Relaxed structures from a DFT study of an adlayer of (CH3)3CN on Si-terminated Mo5Si3(110)

They can include metastable forms and reference structures, such as a clean host or a free molecule. Learned potentials proposed many of the starting structures, and made any amorphous part.

A slab (C16H36Mo50N4Si40), relaxed in rev-vdW-DF2 with the first 35 atoms held:
146
Lattice="14.0363 0 0 -6.6495 11.9353 0 0 0 25" pbc="T T F"
Si 1.071 0.597 6
Si 3.213 1.79 6
Si 5.356 2.984 6
Si 7.498 4.177 6
Si 9.64 5.371 6
Si -2.254 6.564 6
Si -0.111 7.758 6
Si 2.031 8.951 6
Si 4.173 10.145 6
Si 6.316 11.339 6
Mo 5.286 0.589 7.01
Mo 10.893 0.604 7.01
Mo 1.141 2.991 7.01
Mo 9.571 2.977 7.01
Mo -0.181 5.364 7.01
Mo 5.425 5.378 7.01
Mo -4.326 7.765 7.01
Mo 4.104 7.751 7.01
Mo -5.648 10.138 7.01
Mo -0.042 10.152 7.01
Si 8.089 0.597 7.129
Si -1.662 2.984 7.129
Si 2.622 5.371 7.129
Si 6.907 7.758 7.129
Si -2.845 10.145 7.129
Mo 2.634 0.311 8.058
Mo -0.491 0.882 8.058
Mo 6.918 2.699 8.058
Mo 3.793 3.269 8.058
Mo -2.833 5.086 8.058
Mo 8.078 5.656 8.058
Mo 1.451 7.473 8.058
Mo -1.674 8.043 8.058
Mo 5.736 9.86 8.058
Mo 2.611 10.43 8.058
Mo 7.027 0.006 9.396
Si 4.829 1.398 9.388
Si 1.588 2.192 9.381
Mo 11.315 2.396 9.448
Mo -0.607 3.57 9.428
Si 9.134 3.781 9.396
Si 5.862 4.574 9.396
Mo 1.567 4.785 9.428
Mo 3.681 5.959 9.448
Si -0.628 6.163 9.381
Si -3.869 6.957 9.388
Mo 7.97 8.349 9.396
Si 3.647 8.546 9.396
Si 0.406 9.338 9.389
Mo -3.897 9.56 9.427
Mo -1.792 10.73 9.427
Si -6.096 10.952 9.389
Si 4.7 11.745 9.396
Mo 9.132 1.174 9.499
Mo 5.864 7.181 9.499
Mo 2.655 0.275 10.717
Mo 6.895 2.673 10.722
Mo 8.101 5.682 10.722
Mo -1.695 8.08 10.718
Mo 5.772 9.868 10.724
Mo 2.575 10.422 10.724
Mo -0.513 0.924 10.754
Mo 3.77 3.308 10.752
Mo -2.81 5.047 10.752
Mo 1.473 7.43 10.753
Mo 5.365 0.543 11.741
Mo 1.09 3.085 11.744
Mo -0.13 5.27 11.744
Mo 9.632 7.811 11.741
Mo 8.386 10.057 11.743
Mo -0.039 10.233 11.744
Mo 10.892 0.584 11.824
Mo 9.552 2.987 11.824
Si 12.345 2.969 11.827
Si 2.651 5.386 11.827
Mo 5.445 5.368 11.824
Mo 4.105 7.77 11.824
Si -2.845 10.145 11.841
Si 8.07 0.582 11.937
Si 6.927 7.773 11.937
Si 1.091 0.49 12.665
Si 3.306 1.709 12.661
Si 7.498 4.177 12.669
Si -2.346 6.645 12.661
Si -0.131 7.865 12.666
Si 4.173 10.145 12.663
Si 5.349 2.965 12.773
Si 9.647 5.389 12.773
Si 2.014 8.945 12.785
Si 6.333 11.344 12.785
N 9.305 1.274 13.109
N 5.691 7.081 13.109
N 1.874 1.698 13.732
N -0.912 6.653 13.73
C 9.264 1.259 14.622
C 5.733 7.095 14.622
H 7.085 1.393 14.757
H 11.412 1.573 14.786
H 10.451 3.076 14.801
H 4.566 5.265 14.802
H 3.589 6.758 14.785
H 7.914 6.986 14.758
H 6.504 9.137 14.756
H 1.821 11.161 14.756
H 7.923 2.97 14.87
H 7.096 5.399 14.863
H 4.726 9.012 14.933
H 3.6 11.266 14.928
H -0.03 3.028 15.021
H 2.47 3.923 15.022
H -1.504 4.421 15.003
H 0.997 5.317 15.001
C 7.978 1.906 15.147
C 10.477 2.03 15.146
C 4.529 6.311 15.146
C 7.027 6.461 15.145
C 1.785 1.866 15.21
C -0.819 6.476 15.207
C 5.685 8.527 15.168
C 2.648 11.761 15.166
H -0.309 1.289 15.287
H 1.276 7.054 15.282
H 3.751 2.769 15.465
H -2.784 5.571 15.462
H 3.297 0.333 15.568
C 0.328 2.144 15.567
C 2.691 3.028 15.621
C -1.723 5.311 15.611
C 0.64 6.196 15.557
H -2.331 8.005 15.58
H -0.655 8.621 15.586
H -5.028 11.653 15.575
C 2.263 0.564 15.87
C -1.295 7.773 15.877
H 7.96 1.847 16.246
H 10.483 2.023 16.247
H 4.523 6.319 16.248
H 7.044 6.516 16.244
H 5.791 8.504 16.263
H 2.545 11.784 16.262
H 0.213 2.319 16.648
H 0.758 6.01 16.635
H 2.551 3.273 16.684
H -1.578 5.056 16.672
H 2.233 0.657 16.966
H -1.261 7.672 16.972

A slab (C16H36Mo50N4Si40), relaxed in rev-vdW-DF2 with the first 35 atoms held:
146
Lattice="14.0363 0 0 -6.6495 11.9353 0 0 0 25" pbc="T T F"
Si 1.071 0.597 6
Si 3.213 1.79 6
Si 5.356 2.984 6
Si 7.498 4.177 6
Si 9.64 5.371 6
Si -2.254 6.564 6
Si -0.111 7.758 6
Si 2.031 8.951 6
Si 4.173 10.145 6
Si 6.316 11.339 6
Mo 5.286 0.589 7.01
Mo 10.893 0.604 7.01
Mo 1.141 2.991 7.01
Mo 9.571 2.977 7.01
Mo -0.181 5.364 7.01
Mo 5.425 5.378 7.01
Mo -4.326 7.765 7.01
Mo 4.104 7.751 7.01
Mo -5.648 10.138 7.01
Mo -0.042 10.152 7.01
Si 8.089 0.597 7.129
Si -1.662 2.984 7.129
Si 2.622 5.371 7.129
Si 6.907 7.758 7.129
Si -2.845 10.145 7.129
Mo 2.634 0.311 8.058
Mo -0.491 0.882 8.058
Mo 6.918 2.699 8.058
Mo 3.793 3.269 8.058
Mo -2.833 5.086 8.058
Mo 8.078 5.656 8.058
Mo 1.451 7.473 8.058
Mo -1.674 8.043 8.058
Mo 5.736 9.86 8.058
Mo 2.611 10.43 8.058
Mo 7.034 0.011 9.428
Mo 9.148 1.185 9.448
Si 4.838 1.388 9.381
Si 1.598 2.181 9.388
Mo -0.599 3.574 9.396
Si 9.115 3.772 9.396
Si 5.872 4.565 9.388
Mo 1.57 4.785 9.428
Mo 3.674 5.957 9.427
Si -0.628 6.177 9.388
Si -3.87 6.971 9.396
Mo 5.844 7.168 9.396
Si 3.646 8.561 9.388
Si 0.406 9.354 9.381
Mo -3.903 9.557 9.448
Mo -1.79 10.731 9.428
Si -6.085 10.943 9.396
Si 4.68 11.735 9.396
Mo 11.332 2.405 9.499
Mo 7.949 8.337 9.499
Mo -0.464 0.907 10.724
Mo 3.771 3.306 10.717
Mo -2.799 5.091 10.723
Mo 8.044 5.651 10.722
Mo 1.473 7.436 10.718
Mo 5.709 9.834 10.724
Mo 2.657 0.272 10.754
Mo 6.939 2.658 10.752
Mo -1.695 8.085 10.752
Mo 2.587 10.47 10.754
Mo 5.342 0.498 11.744
Mo 1.067 3.033 11.743
Mo -0.182 5.277 11.742
Mo 5.426 5.466 11.742
Mo 4.178 7.71 11.743
Mo -0.097 10.244 11.744
Si 8.117 0.613 11.827
Mo 10.909 0.594 11.825
Mo 9.573 2.999 11.824
Si 2.622 5.371 11.841
Mo 9.708 7.744 11.823
Si -2.873 10.13 11.827
Mo 8.372 10.148 11.824
Si -1.64 2.994 11.937
Si 6.885 7.748 11.938
Si 3.131 1.864 12.665
Si 5.335 3.104 12.661
Si 9.64 5.371 12.669
Si -0.09 7.639 12.662
Si 2.114 8.879 12.665
Si 6.316 11.339 12.663
Si 1.084 0.611 12.787
Si 7.48 4.181 12.771
Si -2.236 6.563 12.772
Si 4.159 10.132 12.787
N 11.159 2.306 13.109
N 8.123 8.436 13.109
N 4.572 1.891 13.731
N 0.673 8.854 13.731
C 11.193 2.335 14.622
C 8.088 8.411 14.621
H 9.764 0.701 14.787
H -0.705 1.898 14.757
H 9.022 2.323 14.802
H -1.772 4.237 14.757
H 7.101 6.464 14.758
H -3.78 8.514 14.799
H 5.933 8.758 14.755
H -4.588 10.104 14.784
H 12.276 0.461 14.937
H 10.485 4.392 14.859
H 8.885 6.39 14.882
H 6.924 10.24 14.918
H 6.781 1.234 15.015
H -1.536 9.517 15.013
H 0.533 11.179 15.004
H -1.941 11.506 15.012
C 9.887 1.734 15.147
C 11.346 3.768 15.143
C -4.668 9.066 15.144
C 12.378 1.532 15.169
C 4.67 1.725 15.209
C 7.993 6.976 15.152
C 0.575 9.026 15.208
C 6.87 9.169 15.162
H 3.082 0.242 15.285
H 2.161 10.51 15.278
H 6.468 2.927 15.465
H -1.224 7.824 15.466
C 4.144 0.336 15.563
C 6.135 1.888 15.617
H 2.755 2.709 15.578
H 4.156 3.814 15.573
H 1.09 6.938 15.58
H 2.49 8.045 15.581
C -0.89 8.863 15.617
C 1.099 10.416 15.557
C 3.811 2.812 15.872
C 1.434 7.942 15.875
H 9.891 1.726 16.248
H 11.4 3.755 16.243
H -4.67 9.075 16.246
H 12.415 1.636 16.265
H 7.926 6.995 16.25
H 6.838 9.076 16.259
H 4.237 0.143 16.643
H 1.007 10.613 16.636
H 6.272 1.636 16.68
H -1.028 9.117 16.679
H 3.876 2.734 16.968
H 1.369 8.024 16.971

A slab (C20H45Mo50N5Si40), relaxed in rev-vdW-DF2 with the first 35 atoms held:
160
Lattice="14.0363 0 0 -6.6495 11.9353 0 0 0 25" pbc="T T F"
Si 1.071 0.597 6
Si 3.213 1.79 6
Si 5.356 2.984 6
Si 7.498 4.177 6
Si 9.64 5.371 6
Si -2.254 6.564 6
Si -0.111 7.758 6
Si 2.031 8.951 6
Si 4.173 10.145 6
Si 6.316 11.339 6
Mo 5.286 0.589 7.01
Mo 10.893 0.604 7.01
Mo 1.141 2.991 7.01
Mo 9.571 2.977 7.01
Mo -0.181 5.364 7.01
Mo 5.425 5.378 7.01
Mo -4.326 7.765 7.01
Mo 4.104 7.751 7.01
Mo -5.648 10.138 7.01
Mo -0.042 10.152 7.01
Si 8.089 0.597 7.129
Si -1.662 2.984 7.129
Si 2.622 5.371 7.129
Si 6.907 7.758 7.129
Si -2.845 10.145 7.129
Mo 2.634 0.311 8.058
Mo -0.491 0.882 8.058
Mo 6.918 2.699 8.058
Mo 3.793 3.269 8.058
Mo -2.833 5.086 8.058
Mo 8.078 5.656 8.058
Mo 1.451 7.473 8.058
Mo -1.674 8.043 8.058
Mo 5.736 9.86 8.058
Mo 2.611 10.43 8.058
Mo 7.017 0 9.427
Si 4.835 1.399 9.397
Si 1.585 2.19 9.371
Mo 11.307 2.392 9.437
Mo -0.612 3.569 9.42
Si 9.129 3.781 9.391
Si 5.86 4.571 9.395
Mo 1.562 4.785 9.421
Mo 3.68 5.956 9.442
Si -0.633 6.166 9.373
Si -3.87 6.953 9.384
Mo 7.964 8.343 9.396
Si 3.645 8.542 9.393
Si 0.405 9.341 9.399
Mo -3.915 9.552 9.406
Si -6.101 10.95 9.382
Si 4.694 11.74 9.388
Mo 9.123 1.172 9.503
Mo 5.859 7.177 9.495
Mo -1.807 10.723 9.502
Mo 2.637 0.276 10.723
Mo 13.515 0.92 10.743
Mo 6.889 2.68 10.727
Mo 3.771 3.301 10.741
Mo 11.218 5.043 10.749
Mo 8.094 5.683 10.724
Mo 1.467 7.438 10.744
Mo -1.707 8.066 10.733
Mo 5.773 9.862 10.723
Mo 2.579 10.414 10.721
Mo 1.076 3.075 11.715
Mo -0.147 5.276 11.716
Mo 9.639 7.817 11.733
Mo 8.395 10.053 11.73
Mo 5.318 0.585 11.815
Mo 10.894 0.587 11.808
Mo 9.552 2.983 11.813
Si 12.342 2.967 11.806
Si 2.648 5.384 11.809
Mo 5.446 5.363 11.825
Mo 4.105 7.768 11.82
Mo -0.03 10.177 11.816
Si 8.069 0.578 11.935
Si 6.93 7.773 11.935
Si -2.889 10.128 11.924
Si 1.074 0.475 12.659
Si 3.242 1.752 12.665
Si 7.5 4.176 12.678
Si -2.351 6.631 12.676
Si -0.126 7.81 12.679
Si 4.177 10.143 12.656
Si 5.33 2.991 12.789
Si 9.633 5.397 12.761
Si 2.033 8.923 12.79
Si 6.329 11.334 12.778
N 9.338 1.277 13.102
N 5.691 7.08 13.106
N -1.639 10.82 13.101
N 1.849 1.6 13.797
N -0.976 6.701 13.816
H -1.666 4.282 14.524
C 9.351 1.297 14.614
H 0.087 3.353 14.557
H 1.038 5.19 14.581
C 5.73 7.1 14.619
H -2.696 8.806 14.593
C -1.711 10.756 14.609
H 7.187 1.202 14.704
H 11.417 1.953 14.688
H 6.548 9.124 14.746
H -3.81 10.178 14.685
H 2.381 11.06 14.738
H 3.681 0.555 14.831
H 10.227 3.279 14.762
H 4.519 5.297 14.809
H 3.578 6.814 14.783
H 7.906 6.943 14.758
H 0.416 11.02 14.836
H 5.406 0.929 14.931
H -0.607 1.747 14.857
H 7.839 2.845 14.885
H 7.053 5.375 14.88
H 4.768 9.044 14.916
H -0.075 9.326 14.893
C -2.834 9.804 15.029
H 4.056 11.577 15.047
C 8.004 1.787 15.142
C 10.44 2.252 15.092
C 4.507 6.346 15.147
C 4.641 0.193 15.199
C 1.512 1.885 15.226
C 0.12 2.487 15.227
H 2.609 3.761 15.158
C -0.805 6.178 15.206
C 7.008 6.441 15.15
C 5.713 8.536 15.158
C -0.364 10.337 15.192
C 3 11.843 15.197
H -2.799 5.371 15.349
C -1.763 4.996 15.351
C 0.674 5.841 15.389
H 1.269 6.769 15.359
H -5.903 11.807 15.578
C 2.537 2.869 15.796
H 3.538 2.422 15.87
C 1.421 0.594 16.065
H -2.863 9.709 16.126
H 2.383 0.108 16.239
H 7.96 1.69 16.238
H 10.494 2.239 16.193
H -0.178 2.787 16.242
H 4.502 6.361 16.249
H 7.025 6.509 16.249
H -2.253 7.473 16.212
H 4.594 0.125 16.299
H -1.602 4.469 16.302
C -1.202 7.176 16.304
H -0.571 8.069 16.308
H 5.813 8.516 16.254
H -0.394 10.392 16.292
H 2.799 11.848 16.28
H 0.853 5.352 16.358
H 2.233 3.19 16.804
H 0.988 0.845 17.046
H -1.079 6.674 17.276

A slab (C20H45Mo50N5Si40), relaxed in rev-vdW-DF2 with the first 35 atoms held:
160
Lattice="14.0363 0 0 -6.6495 11.9353 0 0 0 25" pbc="T T F"
Si 1.071 0.597 6
Si 3.213 1.79 6
Si 5.356 2.984 6
Si 7.498 4.177 6
Si 9.64 5.371 6
Si -2.254 6.564 6
Si -0.111 7.758 6
Si 2.031 8.951 6
Si 4.173 10.145 6
Si 6.316 11.339 6
Mo 5.286 0.589 7.01
Mo 10.893 0.604 7.01
Mo 1.141 2.991 7.01
Mo 9.571 2.977 7.01
Mo -0.181 5.364 7.01
Mo 5.425 5.378 7.01
Mo -4.326 7.765 7.01
Mo 4.104 7.751 7.01
Mo -5.648 10.138 7.01
Mo -0.042 10.152 7.01
Si 8.089 0.597 7.129
Si -1.662 2.984 7.129
Si 2.622 5.371 7.129
Si 6.907 7.758 7.129
Si -2.845 10.145 7.129
Mo 2.634 0.311 8.058
Mo -0.491 0.882 8.058
Mo 6.918 2.699 8.058
Mo 3.793 3.269 8.058
Mo -2.833 5.086 8.058
Mo 8.078 5.656 8.058
Mo 1.451 7.473 8.058
Mo -1.674 8.043 8.058
Mo 5.736 9.86 8.058
Mo 2.611 10.43 8.058
Si 4.834 1.391 9.403
Si 1.58 2.184 9.369
Mo 11.304 2.378 9.433
Mo -0.62 3.561 9.413
Si 9.122 3.78 9.387
Si 5.877 4.568 9.368
Mo 1.556 4.784 9.397
Mo 3.676 5.948 9.397
Si -0.642 6.171 9.386
Si -3.873 6.969 9.383
Mo 5.851 7.168 9.404
Mo 7.957 8.342 9.414
Si 3.658 8.553 9.373
Si 0.406 9.336 9.407
Mo -3.917 9.554 9.409
Si 7.93 10.952 9.392
Si 4.692 11.719 9.4
Mo 0.366 11.927 9.438
Mo 9.119 1.16 9.496
Mo -1.808 10.713 9.504
Mo 6.898 2.678 10.749
Mo 3.778 3.308 10.739
Mo 11.207 5.066 10.731
Mo 8.063 5.682 10.73
Mo 1.446 7.425 10.749
Mo 2.626 0.285 10.752
Mo 13.491 0.899 10.77
Mo -1.684 8.065 10.784
Mo 5.785 9.841 10.77
Mo 2.586 10.416 10.769
Mo 1.079 3.059 11.7
Mo -0.147 5.288 11.727
Mo 5.404 5.398 11.707
Mo 4.145 7.664 11.693
Mo -4.363 7.842 11.739
Mo -5.606 10.064 11.75
Mo 5.299 0.592 11.834
Mo 10.873 0.585 11.817
Mo 9.538 2.927 11.789
Si 12.329 2.97 11.794
Si 2.622 5.368 11.775
Si 6.907 7.746 11.802
Mo -0.058 10.164 11.843
Si 8.035 0.561 11.931
Si -2.864 10.114 11.922
Si 1.047 0.544 12.697
Si 3.234 1.8 12.677
Si 7.474 4.229 12.72
Si 9.643 5.271 12.676
Si -2.187 6.482 12.736
Si 1.991 8.921 12.726
Si 4.199 10.138 12.693
Si 5.324 3.021 12.787
Si -0.085 7.682 12.773
Si 6.333 11.312 12.831
N 9.294 1.268 13.1
N -1.653 10.831 13.128
N 1.746 1.875 13.715
N 3.511 8.801 13.717
N 10.406 6.43 13.821
H -0.335 3.522 14.452
H 1.985 4.445 14.545
H 5.097 6.633 14.475
H -3.692 9.664 14.519
H -3.906 11.411 14.536
C 9.281 1.252 14.602
H 10.972 2.629 14.647
H 3.374 6.212 14.605
C -1.829 10.813 14.631
H 7.217 1.953 14.687
H 1.458 11.352 14.655
H -1.152 8.742 14.826
H 3.209 11.12 14.828
H 11.405 0.924 14.875
H 4.669 1.045 14.938
H -0.653 1.835 14.942
H 6.313 0.389 15.002
H 8.395 3.221 14.972
H 7.986 6.189 15.01
H 5.881 8.967 15.009
C -3.306 10.595 14.956
C 10.652 1.69 15.117
C 1.436 2.418 15.082
C 4.181 6.801 15.062
H 8.53 7.881 15.123
C 3.815 8.286 15.106
H 0.107 9.949 15.083
C 2.371 11.771 15.1
C 8.183 2.164 15.159
C -0.057 2.732 15.168
H 3.335 3.494 15.232
C 5.272 0.19 15.266
C 2.252 3.69 15.301
H 9.753 4.288 15.28
C 10.141 6.427 15.301
C -0.953 9.728 15.258
C 8.69 6.867 15.522
H 1.73 7.862 15.564
H -2.608 4.719 15.682
C 5.006 9.066 15.673
C 10.373 5.007 15.819
H -3.078 8.379 15.809
H 4.782 10.136 15.796
H -1.896 7.042 15.868
H 1.215 0.449 16
C 2.569 8.44 15.987
H -3.468 10.581 16.046
H 4.347 6.429 16.086
C -2.94 7.33 16.064
H 2.257 9.486 16.084
H 2.85 1.151 16.17
C 1.778 1.382 16.159
H 10.627 1.827 16.211
H 8.084 2.018 16.246
H -0.312 3.068 16.185
H 2.271 11.764 16.197
H 2.041 4.107 16.298
H -1.125 9.68 16.346
H 5.21 0.111 16.364
H 8.448 6.864 16.597
H 5.282 8.66 16.658
H 10.129 4.94 16.891
H 2.775 8.048 16.995
H 1.504 1.783 17.147
H -3.123 7.216 17.144

A slab (C20H45Mo50N5Si40), relaxed in rev-vdW-DF2 with the first 35 atoms held:
160
Lattice="14.0363 0 0 -6.6495 11.9353 0 0 0 25" pbc="T T F"
Si 1.071 0.597 6
Si 3.213 1.79 6
Si 5.356 2.984 6
Si 7.498 4.177 6
Si 9.64 5.371 6
Si -2.254 6.564 6
Si -0.111 7.758 6
Si 2.031 8.951 6
Si 4.173 10.145 6
Si 6.316 11.339 6
Mo 5.286 0.589 7.01
Mo 10.893 0.604 7.01
Mo 1.141 2.991 7.01
Mo 9.571 2.977 7.01
Mo -0.181 5.364 7.01
Mo 5.425 5.378 7.01
Mo -4.326 7.765 7.01
Mo 4.104 7.751 7.01
Mo -5.648 10.138 7.01
Mo -0.042 10.152 7.01
Si 8.089 0.597 7.129
Si -1.662 2.984 7.129
Si 2.622 5.371 7.129
Si 6.907 7.758 7.129
Si -2.845 10.145 7.129
Mo 2.634 0.311 8.058
Mo -0.491 0.882 8.058
Mo 6.918 2.699 8.058
Mo 3.793 3.269 8.058
Mo -2.833 5.086 8.058
Mo 8.078 5.656 8.058
Mo 1.451 7.473 8.058
Mo -1.674 8.043 8.058
Mo 5.736 9.86 8.058
Mo 2.611 10.43 8.058
Si 4.833 1.395 9.397
Si 1.585 2.188 9.373
Mo 11.309 2.39 9.436
Mo -0.611 3.568 9.42
Si 9.13 3.779 9.386
Si 5.858 4.575 9.392
Mo 1.564 4.782 9.423
Mo 3.678 5.959 9.443
Si -0.631 6.164 9.373
Si -3.869 6.957 9.381
Mo 7.961 8.346 9.395
Si 3.643 8.547 9.397
Si 0.409 9.341 9.4
Mo -3.915 9.552 9.404
Si 7.932 10.951 9.383
Si 4.698 11.739 9.392
Mo 0.37 11.934 9.429
Mo 9.126 1.168 9.505
Mo 5.856 7.181 9.495
Mo -1.805 10.721 9.5
Mo 2.635 0.272 10.725
Mo 6.893 2.68 10.715
Mo 3.775 3.303 10.74
Mo 11.217 5.044 10.744
Mo 8.092 5.687 10.712
Mo 1.466 7.436 10.744
Mo -1.702 8.063 10.731
Mo 5.768 9.864 10.732
Mo 2.58 10.416 10.733
Mo 13.518 0.919 10.752
Mo 1.086 3.074 11.719
Mo -0.151 5.268 11.717
Mo 9.63 7.82 11.728
Mo 8.396 10.062 11.731
Mo 5.331 0.576 11.812
Mo 10.887 0.587 11.812
Mo 9.558 2.989 11.806
Si 12.343 2.968 11.802
Si 2.647 5.383 11.813
Mo 5.441 5.369 11.821
Mo 4.104 7.776 11.825
Mo -0.028 10.164 11.819
Si 8.069 0.588 11.944
Si 6.928 7.774 11.935
Si -2.886 10.118 11.915
Si 1.082 0.491 12.684
Si 3.27 1.74 12.653
Si 7.498 4.182 12.652
Si -2.37 6.641 12.663
Si -0.131 7.783 12.688
Si 4.176 10.149 12.684
Si 5.346 2.992 12.781
Si 9.626 5.394 12.754
Si 2.026 8.916 12.795
Si 6.339 11.332 12.777
N 9.332 1.308 13.109
N 5.692 7.08 13.107
N -1.645 10.805 13.095
N 1.909 1.611 13.806
N -1.022 6.68 13.822
H -1.603 4.222 14.367
C 9.375 1.318 14.621
H 11.091 2.644 14.649
H 0.102 3.327 14.554
C 5.733 7.101 14.619
H -3.194 9.13 14.628
H -3.928 10.739 14.608
C -1.739 10.749 14.603
H 6.698 9.059 14.749
H 11.506 0.916 14.785
H 7.381 2.22 14.785
H 0.997 5.278 14.77
H 4.41 5.385 14.803
H 7.893 6.782 14.751
H 3.564 6.956 14.795
H 0.354 10.19 14.832
H 3.066 11.105 14.806
H 1.357 11.606 14.843
H 6.054 0.638 14.87
H 4.305 0.888 14.905
H 2.619 3.925 14.88
H 6.923 5.285 14.9
H -0.771 8.837 14.879
H 4.917 9.113 14.899
H -0.478 1.713 15.016
H 8.726 3.366 15.025
C -3.09 10.156 15.014
C 10.78 1.687 15.086
C 4.464 6.429 15.149
C 5.103 0.204 15.206
C 1.654 2.006 15.221
C 8.389 2.337 15.211
C -1.817 4.869 15.228
H 11.156 5.153 15.175
C -0.954 6.131 15.215
C 6.962 6.355 15.154
C 5.818 8.535 15.153
C -0.632 9.876 15.18
C 2.366 11.876 15.165
C 0.228 2.516 15.28
C 0.52 5.901 15.539
H 3.68 2.718 15.644
C 2.65 3.102 15.609
H 1.049 6.869 15.561
H -5.543 11.925 15.851
H -2.53 7.463 15.972
H -3.181 10.126 16.111
C 1.756 0.814 16.183
H 10.799 1.778 16.184
H -1.672 4.301 16.156
H 5.121 0.142 16.307
H 2.778 0.44 16.285
H 8.32 2.19 16.3
H -0.018 2.877 16.288
H 4.467 6.435 16.251
H 6.99 6.438 16.252
C -1.573 7.036 16.302
H 5.903 8.513 16.251
H -0.65 9.929 16.28
H 2.393 11.879 16.265
H 0.642 5.422 16.521
H 2.406 3.509 16.602
H -0.905 7.841 16.621
H 1.412 1.135 17.179
H -1.773 6.409 17.184

A slab (C20H45Mo50N5Si40), relaxed in rev-vdW-DF2 with the first 35 atoms held:
160
Lattice="14.0363 0 0 -6.6495 11.9353 0 0 0 25" pbc="T T F"
Si 1.071 0.597 6
Si 3.213 1.79 6
Si 5.356 2.984 6
Si 7.498 4.177 6
Si 9.64 5.371 6
Si -2.254 6.564 6
Si -0.111 7.758 6
Si 2.031 8.951 6
Si 4.173 10.145 6
Si 6.316 11.339 6
Mo 5.286 0.589 7.01
Mo 10.893 0.604 7.01
Mo 1.141 2.991 7.01
Mo 9.571 2.977 7.01
Mo -0.181 5.364 7.01
Mo 5.425 5.378 7.01
Mo -4.326 7.765 7.01
Mo 4.104 7.751 7.01
Mo -5.648 10.138 7.01
Mo -0.042 10.152 7.01
Si 8.089 0.597 7.129
Si -1.662 2.984 7.129
Si 2.622 5.371 7.129
Si 6.907 7.758 7.129
Si -2.845 10.145 7.129
Mo 2.634 0.311 8.058
Mo -0.491 0.882 8.058
Mo 6.918 2.699 8.058
Mo 3.793 3.269 8.058
Mo -2.833 5.086 8.058
Mo 8.078 5.656 8.058
Mo 1.451 7.473 8.058
Mo -1.674 8.043 8.058
Mo 5.736 9.86 8.058
Mo 2.611 10.43 8.058
Si 4.836 1.392 9.403
Si 1.579 2.185 9.369
Mo 11.305 2.378 9.429
Mo -0.62 3.562 9.413
Si 9.124 3.782 9.382
Si 5.875 4.567 9.368
Mo 1.555 4.785 9.4
Mo 3.674 5.949 9.399
Si -0.644 6.172 9.389
Si -3.872 6.968 9.381
Mo 5.849 7.168 9.403
Mo 7.956 8.341 9.411
Si 3.655 8.554 9.375
Si 0.407 9.335 9.407
Mo -3.917 9.555 9.408
Si 7.929 10.951 9.391
Si 4.693 11.718 9.396
Mo 0.367 11.927 9.44
Mo 9.12 1.161 9.495
Mo -1.806 10.712 9.507
Mo 2.632 0.282 10.746
Mo 3.78 3.31 10.738
Mo 11.203 5.068 10.74
Mo 8.057 5.68 10.726
Mo 13.494 0.897 10.771
Mo 6.903 2.674 10.751
Mo 1.442 7.426 10.752
Mo -1.686 8.069 10.788
Mo 5.783 9.841 10.77
Mo 2.585 10.421 10.771
Mo 1.081 3.059 11.699
Mo -0.159 5.293 11.733
Mo 5.397 5.401 11.705
Mo 4.141 7.666 11.695
Mo 9.667 7.838 11.732
Mo -5.605 10.063 11.745
Mo 5.31 0.593 11.834
Mo 10.884 0.587 11.807
Mo 9.542 2.928 11.777
Si 12.337 2.973 11.788
Si 2.613 5.366 11.78
Si 6.903 7.745 11.798
Mo -0.058 10.166 11.845
Si 8.051 0.565 11.946
Si -2.859 10.123 11.933
Si 1.055 0.532 12.693
Si 3.238 1.793 12.666
Si 7.466 4.228 12.72
Si 9.621 5.264 12.677
Si -2.215 6.498 12.743
Si 1.984 8.923 12.724
Si 4.196 10.138 12.696
Si 5.326 3.02 12.786
Si -0.097 7.683 12.783
Si 6.335 11.308 12.836
N 9.332 1.283 13.1
N -1.636 10.84 13.14
N 1.763 1.846 13.718
N 3.494 8.808 13.722
N 10.339 6.455 13.802
H 4.773 6.435 14.417
H 0.023 3.864 14.491
H -3.418 9.408 14.53
C 9.371 1.308 14.599
H 10.913 2.849 14.607
H 3.011 6.294 14.633
C -1.786 10.82 14.65
H -3.942 11.088 14.584
H 7.278 1.894 14.694
H 2.497 4.212 14.696
H 1.701 11.334 14.703
H 11.529 1.188 14.768
H -0.677 2.252 14.769
H 4.379 1 14.938
H 8.409 3.218 14.943
H 7.914 7.101 14.931
H 8.938 8.541 14.871
H 5.916 8.672 14.867
H -0.817 8.863 14.902
H 3.468 11.236 14.901
H 6.11 0.618 14.995
C 3.925 6.744 15.048
C -3.205 10.38 14.987
C 10.715 1.867 15.063
C 1.47 2.351 15.102
C 0.072 2.97 15.132
C 3.791 8.267 15.099
H 0.256 10.241 15.097
C 2.577 11.83 15.142
C 8.235 2.162 15.156
C 5.114 0.257 15.268
C 10.007 6.648 15.258
C -0.761 9.884 15.295
C 8.796 7.583 15.384
H 3.524 2.999 15.51
C 2.506 3.416 15.456
H 8.664 4.954 15.459
H -2.395 8.059 15.558
C 5.107 8.876 15.588
H 10.388 4.551 15.735
H 1.696 8.145 15.675
H 5.03 9.966 15.723
H 0.811 0.393 15.807
C 9.61 5.311 15.886
H -1.998 6.378 15.962
C -2.79 7.145 15.996
C 1.516 1.188 16.1
H 4.079 6.348 16.064
C 2.631 8.59 16.05
H -3.351 10.303 16.077
H 2.521 0.756 16.169
H 8.152 2.034 16.247
H 10.724 1.972 16.161
H -0.191 3.256 16.163
H 2.481 9.666 16.175
H 2.464 11.852 16.237
H 5.066 0.181 16.367
H 2.268 3.869 16.431
H 8.573 7.776 16.446
H -0.913 9.855 16.387
H 5.393 8.431 16.553
H 9.459 5.442 16.968
H 2.837 8.156 17.041
H 1.229 1.548 17.1
H -3.03 7.347 17.052
